Relaxed structures: Cmcm HfGe2(010) on Fm-3m CdF2(110)

3 cells of HfGe2(010) on 2 of CdF2(110), with [100] along [1-10]; the film is strained by +0.6% and −3.9% in the plane and +1.7% along its normal. The learned potential PET-MAD placed the film on the substrate, for up to three pairs of terminations. DFT then relaxed up to 6 Å on each side of the interface, with the rest of the substrate held and the rest of the film rigid, and the same atoms of each slab alone.

The strained slab of Cmcm HfGe2(010) alone (24 Ge and 12 Hf atoms), relaxed in r2SCAN+rVV10:
36
Lattice="3.8031 0 0 0 10.7569 0 0 0 25.92" pbc="T T F"
Ge 3.796 2.708 6.427
Ge 3.796 6.294 6.427
Ge 3.796 9.879 6.426
Hf 1.894 0.915 6.652
Hf 1.894 4.501 6.652
Hf 1.894 8.087 6.652
Ge 3.796 0.916 8.696
Ge 3.796 4.502 8.696
Ge 3.796 8.088 8.696
Hf 1.894 2.709 9.585
Hf 1.894 6.295 9.585
Hf 1.894 9.881 9.585
Ge 3.797 2.709 11.728
Ge 3.797 6.295 11.728
Ge 3.797 9.88 11.728
Ge 1.893 0.916 11.759
Ge 1.893 4.502 11.759
Ge 1.893 8.088 11.759
Hf 3.795 0.917 13.915
Hf 3.795 4.503 13.915
Hf 3.795 8.088 13.915
Ge 1.893 2.71 14.65
Ge 1.893 6.296 14.65
Ge 1.893 9.882 14.65
Ge 1.89 0.915 16.534
Ge 1.89 4.501 16.534
Ge 1.89 8.087 16.534
Hf 3.791 2.708 16.95
Hf 3.791 6.294 16.95
Hf 3.791 9.879 16.95
Ge 3.791 0.922 19.272
Ge 1.887 2.712 19.256
Ge 3.791 4.508 19.272
Ge 1.887 6.298 19.256
Ge 3.791 8.094 19.272
Ge 1.887 9.883 19.256

The interface (20 Cd, 40 F, 24 Ge and 12 Hf atoms), relaxed in r2SCAN+rVV10:
96
Lattice="3.8031 0 0 0 10.7569 0 0 0 46.08" pbc="T T F"
F 0.003 1.417 6.824
F 3.801 3.964 6.818
F 0.003 6.795 6.824
F 3.801 9.342 6.818
Cd 1.903 2.69 7.015
Cd 1.903 8.069 7.015
Cd 3.802 -0.001 8.665
Cd 3.802 5.378 8.665
F 1.902 1.318 8.797
F 1.9 4.059 8.8
F 1.902 6.697 8.797
F 1.9 9.437 8.8
F 3.802 1.342 10.646
F 3.801 4.034 10.645
F 3.802 6.721 10.646
F 3.801 9.412 10.645
Cd 1.901 2.689 10.681
Cd 1.901 8.067 10.681
Cd 0 0 12.547
F 1.902 1.345 12.547
F 1.902 4.034 12.547
Cd 0 5.379 12.547
F 1.902 6.723 12.547
F 1.902 9.412 12.547
F 0 1.345 14.448
Cd 1.902 2.689 14.448
F 0 4.034 14.448
F 0 6.723 14.448
Cd 1.902 8.068 14.448
F 0 9.412 14.448
Cd 0 0 16.35
F 1.902 1.345 16.35
F 1.902 4.034 16.35
Cd 0 5.379 16.35
F 1.902 6.723 16.35
F 1.902 9.412 16.35
F 0 1.345 18.251
Cd 1.902 2.689 18.251
F 0 4.034 18.251
F 0 6.723 18.251
Cd 1.902 8.068 18.251
F 0 9.412 18.251
F 1.902 1.364 20.117
F 1.902 6.703 20.114
F 1.902 9.419 20.108
Cd 0 10.754 20.119
Cd 0 5.384 20.158
F 1.902 4.034 20.262
F 0.001 1.354 21.976
F 0 6.721 21.962
Cd 1.902 8.097 22.025
F 0 9.414 21.967
Cd 1.902 2.639 22.083
F 0 4.012 22.329
F 1.901 6.632 23.749
F 1.901 9.477 23.823
F 1.901 1.344 23.858
Cd 0 10.747 23.87
Cd 0 5.543 23.97
F 1.901 3.986 24.694
Ge 3.802 9.207 26.518
Ge 3.802 2.01 26.554
Ge 1.9 3.808 26.584
Ge 3.802 5.707 26.644
Ge 1.9 7.511 26.714
Ge 1.9 0.231 26.784
Hf 1.9 2.036 28.945
Hf 1.9 5.647 28.864
Hf 1.9 9.219 29.004
Ge 3.802 0.256 29.518
Ge 3.802 3.843 29.486
Ge 3.802 7.421 29.537
Ge 3.802 2.049 31.355
Ge 3.802 5.635 31.355
Ge 3.802 9.22 31.355
Hf 1.9 0.256 32.095
Hf 1.9 3.842 32.095
Hf 1.9 7.428 32.095
Ge 3.802 0.255 34.25
Ge 3.802 3.841 34.25
Ge 3.802 7.427 34.25
Ge 1.898 2.048 34.281
Ge 1.898 5.634 34.281
Ge 1.898 9.219 34.281
Hf 3.801 2.046 36.404
Hf 3.801 5.632 36.404
Hf 3.801 9.218 36.404
Ge 1.898 0.255 37.241
Ge 1.898 3.84 37.241
Ge 1.898 7.426 37.241
Hf 3.798 0.251 39.203
Hf 3.798 3.837 39.203
Hf 3.798 7.423 39.203
Ge 1.899 2.044 39.359
Ge 1.899 5.629 39.359
Ge 1.899 9.215 39.359

The strained slab of Cmcm HfGe2(010) alone (24 Ge and 12 Hf atoms), relaxed in r2SCAN+rVV10:
36
Lattice="3.8031 0 0 0 10.7569 0 0 0 25.92" pbc="T T F"
Ge 3.8 2.034 6.486
Ge 3.8 5.623 6.482
Ge 3.8 9.206 6.48
Ge 1.899 0.242 6.614
Ge 1.899 3.829 6.612
Ge 1.899 7.415 6.618
Hf 1.899 2.035 8.941
Hf 1.899 5.62 8.941
Hf 1.899 9.206 8.941
Ge 3.801 0.242 9.385
Ge 3.801 3.828 9.384
Ge 3.801 7.413 9.385
Ge 3.801 2.035 11.27
Ge 3.801 5.62 11.27
Ge 3.801 9.206 11.27
Hf 1.899 0.242 12.01
Hf 1.899 3.827 12.01
Hf 1.899 7.413 12.01
Ge 3.801 0.241 14.165
Ge 1.897 2.034 14.196
Ge 3.801 3.827 14.165
Ge 1.897 5.619 14.196
Ge 3.801 7.412 14.165
Ge 1.897 9.205 14.196
Hf 3.8 2.032 16.319
Hf 3.8 5.618 16.319
Hf 3.8 9.203 16.319
Ge 1.898 0.24 17.156
Ge 1.898 3.826 17.156
Ge 1.898 7.411 17.156
Hf 3.798 0.237 19.118
Hf 3.798 3.822 19.118
Hf 3.798 7.408 19.118
Ge 1.898 2.029 19.274
Ge 1.898 5.615 19.274
Ge 1.898 9.201 19.274
